Relaxed structures: Fm-3m LaS(100) on R-3m B6As(10-11)

6 cells of LaS(100) on 4 of B6As(10-11), with [011] along [10-1-2]; the film is strained by +4.6% and −1.5% in the plane and −0.5% along its normal. The learned potential PET-MAD placed the film on the substrate, for up to three pairs of terminations. DFT then relaxed up to 6 Å on each side of the interface, with the rest of the substrate held and the rest of the film rigid, and the same atoms of each slab alone.

The interface (32 As, 192 B, 24 La and 24 S atoms), relaxed in r2SCAN+rVV10:
272
Lattice="7.0838 5.0061 0 -7.0756 10.0122 0 0 0 44.8" pbc="T T F"
As 0.724 4.26 7.257
As -2.814 9.266 7.257
As 2.497 9.266 7.257
As -1.041 14.273 7.257
B 3.371 2.381 8.121
B -0.167 7.388 8.121
B 5.144 7.388 8.121
B 1.606 12.394 8.121
B -1.527 6.423 8.204
B 3.784 6.424 8.204
B -5.065 11.43 8.204
B 0.246 11.43 8.204
B 1.818 3.082 8.535
B -0.021 5.69 8.536
B 5.289 5.69 8.536
B -1.72 8.088 8.535
B 3.591 8.088 8.535
B -3.559 10.696 8.536
B 1.752 10.696 8.536
B 0.053 13.094 8.535
B -0.822 1.945 9.405
B -1.983 3.584 9.404
B 3.328 3.584 9.404
B -4.359 6.951 9.405
B 0.951 6.951 9.405
B -5.521 8.59 9.404
B -0.21 8.59 9.404
B -2.587 11.957 9.405
B 0.895 1.801 9.488
B -1.541 5.248 9.49
B 3.769 5.248 9.49
B -2.643 6.807 9.488
B 2.668 6.807 9.488
B -5.079 10.254 9.49
B 0.232 10.254 9.49
B -0.87 11.813 9.488
B 1.877 3.042 10.303
B -0.042 5.763 10.303
B 5.268 5.763 10.303
B -1.661 8.048 10.303
B 3.65 8.048 10.303
B -3.58 10.769 10.303
B 1.731 10.769 10.303
B 0.112 13.054 10.303
B 3.435 2.43 10.765
B -0.103 7.436 10.765
B 5.208 7.436 10.765
B 1.67 12.442 10.765
B 1.99 1.407 10.989
B -1.548 6.413 10.989
B 3.763 6.413 10.989
B 0.225 11.419 10.989
As 0.897 4.388 11.39
As 6.207 4.388 11.39
As -2.641 9.394 11.39
As 2.67 9.394 11.39
As -0.882 3.13 12.348
As 4.429 3.13 12.348
As -4.42 8.136 12.348
As 0.891 8.136 12.348
B 1.575 1.113 12.709
B -1.962 6.12 12.709
B 3.348 6.12 12.709
B -0.189 11.126 12.709
B 0.111 0.078 12.962
B -3.427 5.085 12.962
B 1.884 5.085 12.962
B -1.654 10.091 12.962
B 0.074 1.746 13.42
B -1.868 4.493 13.42
B 3.443 4.493 13.42
B -3.464 6.752 13.42
B 1.847 6.752 13.42
B -5.406 9.499 13.42
B -0.095 9.499 13.42
B -1.691 11.758 13.42
B 1.575 2.276 14.21
B -0.866 5.731 14.21
B 4.444 5.731 14.21
B -1.962 7.282 14.21
B 3.348 7.282 14.21
B -4.404 10.737 14.21
B 0.907 10.737 14.21
B -0.189 12.288 14.21
B 1.979 3.989 14.358
B 0.883 5.54 14.358
B 6.193 5.54 14.358
B -1.559 8.995 14.358
B 3.752 8.995 14.358
B -2.655 10.546 14.358
B 2.656 10.546 14.358
B 0.214 14.001 14.358
B 0.111 1.772 15.149
B -1.831 4.519 15.149
B 3.48 4.519 15.149
B -3.427 6.778 15.149
B 1.884 6.778 15.149
B -5.369 9.525 15.149
B -0.058 9.525 15.149
B -1.654 11.784 15.149
B 1.67 1.18 15.607
B -1.868 6.186 15.607
B 3.443 6.186 15.607
B -0.095 11.193 15.607
B 0.206 0.145 15.86
B -3.332 5.152 15.86
B 1.979 5.152 15.86
B -1.559 10.158 15.86
As -0.875 3.135 16.22
As 4.436 3.135 16.22
As -4.412 8.141 16.22
As 0.898 8.141 16.22
As 2.656 1.877 17.195
As -0.882 6.883 17.195
As 4.429 6.883 17.195
As 0.891 11.889 17.195
B 1.575 4.867 17.555
B 6.886 4.867 17.555
B -1.962 9.873 17.555
B 3.348 9.873 17.555
B 0.111 3.832 17.809
B 5.422 3.832 17.809
B -3.427 8.838 17.809
B 1.884 8.838 17.809
B 1.67 3.24 18.267
B 0.074 5.499 18.267
B 5.385 5.499 18.267
B -1.868 8.246 18.267
B 3.443 8.246 18.267
B -3.464 10.505 18.267
B 1.847 10.505 18.267
B -0.095 13.252 18.267
B -0.198 1.023 19.057
B -2.639 4.478 19.057
B 2.671 4.478 19.057
B -3.735 6.029 19.057
B 1.575 6.029 19.057
B -6.177 9.484 19.057
B -0.866 9.484 19.057
B -1.962 11.035 19.057
B 0.206 2.736 19.205
B -0.89 4.287 19.205
B 4.42 4.287 19.205
B -3.332 7.742 19.205
B 1.979 7.742 19.205
B -4.428 9.293 19.205
B 0.883 9.293 19.205
B -1.559 12.748 19.205
B 1.707 3.266 19.995
B 0.111 5.525 19.995
B 5.422 5.525 19.995
B -1.831 8.272 19.995
B 3.48 8.272 19.995
B -3.427 10.531 19.995
B 1.884 10.531 19.995
B -0.058 13.278 19.995
B 1.67 4.934 20.453
B 6.981 4.934 20.453
B -1.868 9.94 20.453
B 3.443 9.94 20.453
B 0.206 3.899 20.707
B 5.516 3.899 20.707
B -3.332 8.905 20.707
B 1.979 8.905 20.707
As 4.442 6.892 21.028
As 0.906 11.895 21.024
As 2.655 1.879 21.087
As -0.868 6.894 21.107
As 0.899 0.639 22.036
As -2.627 5.645 22.046
As 2.629 5.632 22.047
As -0.89 10.613 22.041
B 5.015 3.551 22.325
B 1.489 8.568 22.357
B -1.568 2.641 22.517
B -0.138 3.643 22.474
B -5.106 7.639 22.515
B -3.688 8.655 22.475
B 3.572 2.535 22.745
B 0.046 7.541 22.792
B -0.06 1.995 23.137
B 3.554 4.232 23.121
B -1.65 4.28 23.13
B -3.59 7.016 23.141
B -5.221 9.278 23.117
B -1.906 11.958 23.094
B 1.638 6.967 23.153
B 0.026 9.236 23.162
B -0.875 13.248 23.643
B 5.117 4.769 23.657
B 2.677 8.263 23.682
B 1.597 9.78 23.694
B 0.82 13.031 23.737
B 5.495 6.439 23.752
B 4.376 8.045 23.755
B 1.963 11.445 23.766
B 0.836 3.156 24.21
B -0.247 4.729 24.209
B -2.703 8.189 24.219
B -3.824 9.717 24.18
B -3.258 11.53 24.225
B 2.684 3.093 24.256
B 0.279 6.506 24.296
B -0.847 8.092 24.301
B 3.827 4.441 24.849
B -1.617 12.135 24.811
B -0.302 1.812 24.9
B -1.887 4.123 24.875
B -3.821 6.846 24.896
B 1.934 7.146 24.877
B -5.495 9.105 24.863
B 0.3 9.429 24.893
B 5.449 3.85 25.109
B 5.138 7.384 25.19
B 1.95 8.882 25.17
B 1.587 12.382 25.191
B -0.392 3.459 25.569
B -4.002 8.478 25.586
B -3.054 12.837 25.58
B 0.504 7.842 25.675
As -3.411 5.067 25.945
As 3.453 6.189 25.897
As -0.13 11.231 25.905
As 7.047 4.981 25.985
La -4.59 11.027 26.771
La -1.332 3.485 28.031
La -3.602 7.194 28.043
La 0.082 9.285 28.11
La -1.79 13.067 28.103
La 2.085 6.031 28.455
S 1.795 3.178 28.717
S -2.689 10.049 28.708
S -0.833 6.405 28.772
S 5.018 5.762 28.878
S 2.822 8.814 28.861
S 0.801 12.181 28.901
S -2.334 12.779 31.448
S -1.19 3.571 31.485
S 2.299 6.053 31.523
S -3.546 6.947 31.482
S -0.022 9.392 31.485
La 1.751 3.112 31.567
La 5.306 5.675 31.629
La -0.655 6.486 31.63
La 2.929 8.999 31.632
La -2.954 9.871 31.588
S -5.903 10.242 31.582
La 0.613 12.338 31.65
S 1.755 3.159 34.504
La -1.189 3.578 34.51
S 5.297 5.663 34.504
La 2.353 6.081 34.51
S -0.603 6.497 34.504
La -3.548 6.915 34.51
S 2.939 9 34.504
La -0.006 9.418 34.51
S -2.962 9.834 34.504
La -5.906 10.252 34.51
S 0.58 12.337 34.504
La -2.364 12.756 34.51
La 1.756 3.157 37.29
La 5.297 5.66 37.29
La -0.603 6.494 37.29
La 2.939 8.997 37.29
La -2.962 9.832 37.29
La 0.58 12.335 37.29
S -1.195 3.574 37.536
S 2.346 6.077 37.536
S -3.554 6.911 37.536
S -0.012 9.414 37.536
S -5.912 10.249 37.536
S -2.371 12.752 37.536

The strained slab of Fm-3m LaS(100) alone (24 La and 24 S atoms), relaxed in r2SCAN+rVV10:
48
Lattice="7.0838 5.0061 0 -7.0756 10.0122 0 0 0 22.4" pbc="T T F"
S 1.766 3.159 6.722
S 5.308 5.662 6.72
S -0.594 6.496 6.72
S 2.948 8.998 6.721
S -2.952 9.834 6.722
S 0.59 12.336 6.721
La -1.183 3.576 6.964
La 2.357 6.079 6.963
La -3.543 6.913 6.964
La -0.002 9.416 6.963
La -5.902 10.25 6.963
La -2.359 12.754 6.965
La 1.773 3.164 9.748
S -1.184 3.577 9.748
La 5.306 5.662 9.748
S 2.356 6.082 9.748
La -0.59 6.498 9.747
S -3.543 6.915 9.748
La 2.951 9.002 9.746
S -0.002 9.419 9.749
La -2.95 9.833 9.748
S -5.903 10.254 9.748
La 0.596 12.339 9.748
S -2.359 12.755 9.749
S 1.765 3.157 12.647
S 5.306 5.66 12.647
S -0.594 6.495 12.647
S 2.948 8.998 12.647
S -2.952 9.832 12.647
S 0.589 12.335 12.647
La -1.18 3.575 12.653
La 2.362 6.078 12.653
La -3.538 6.913 12.653
La 0.004 9.416 12.653
La -5.897 10.25 12.653
La -2.355 12.753 12.653
La 1.765 3.154 15.433
La 5.307 5.657 15.433
La -0.594 6.492 15.433
La 2.948 8.995 15.433
La -2.952 9.829 15.433
La 0.59 12.332 15.433
S -1.186 3.572 15.68
S 2.356 6.075 15.68
S -3.545 6.909 15.68
S -0.003 9.412 15.68
S -5.903 10.246 15.68
S -2.361 12.749 15.68
